Relaxed crystal structures

KCoPO4·H2O (Pc), relaxed in r2SCAN+U:
{"group": "Pc", "cell": {"a": 4.786, "b": 8.251, "c": 7.184, "beta": 128.95}, "sites": [["K", "2a", 0, 0.0443, 0], ["Co", "2a", 0.1202, 0.4853, 0.9951], ["H", "2a", 0.4759, 0.3097, 0.8902], ["H", "2a", 0.6521, 0.2933, 0.1631], ["P", "2a", 0.5607, 0.286, 0.5], ["O", "2a", 0.2149, 0.377, 0.2861], ["O", "2a", 0.4248, 0.2868, 0.9999], ["O", "2a", 0.4915, 0.1062, 0.4958], ["O", "2a", 0.6452, 0.3695, 0.7266], ["O", "2a", 0.8676, 0.3127, 0.4891]]}

CoFeO(PO4) (Pnma), relaxed in r2SCAN+U:
{"group": "Pnma", "cell": {"a": 7.252, "b": 6.475, "c": 7.473}, "sites": [["Co", "4a", 0, 0, 0], ["Fe", "4c", 0.3514, 0.25, 0.2122], ["P", "4c", 0.3752, 0.75, 0.1374], ["O", "4c", 0.0997, 0.25, 0.1473], ["O", "4c", 0.5491, 0.75, 0.0248], ["O", "4c", 0.2011, 0.75, 0.0178], ["O", "8d", 0.3702, 0.5587, 0.2602]]}

CoMnO(PO4) (C2/c), relaxed in r2SCAN:
{"group": "C2/c", "cell": {"a": 7.406, "b": 7.812, "c": 6.971, "beta": 120.33}, "sites": [["Mn", "4b", 0, 0.5, 0], ["Co", "4c", 0.25, 0.25, 0], ["P", "4e", 0, 0.1154, 0.25], ["O", "8f", 0.1914, -0.0044, 0.3669], ["O", "8f", 0.0277, 0.2305, 0.0891], ["O", "4e", 0, 0.602, 0.25]]}

CoFeO(AsO4) (C2/c), relaxed in r2SCAN:
{"group": "C2/c", "cell": {"a": 7.82, "b": 7.744, "c": 7.227, "beta": 120.65}, "sites": [["Fe", "4b", 0, 0.5, 0], ["Co", "4c", 0.25, 0.25, 0], ["As", "4e", 0, 0.1165, 0.25], ["O", "8f", 0.1997, -0.0144, 0.3671], ["O", "8f", 0.0248, 0.2416, 0.0749], ["O", "4e", 0, 0.5987, 0.25]]}

CoFeO(PO4) (C2/c), relaxed in HSE06:
{"group": "C2/c", "cell": {"a": 7.589, "b": 7.581, "c": 7.142, "beta": 120.89}, "sites": [["Fe", "4b", 0, 0.5, 0], ["Co", "4c", 0.25, 0.25, 0], ["P", "4e", 0, 0.1235, 0.25], ["O", "8f", 0.1883, 0.0039, 0.3732], ["O", "8f", 0.0361, 0.2427, 0.0994], ["O", "4e", 0, 0.6051, 0.25]]}
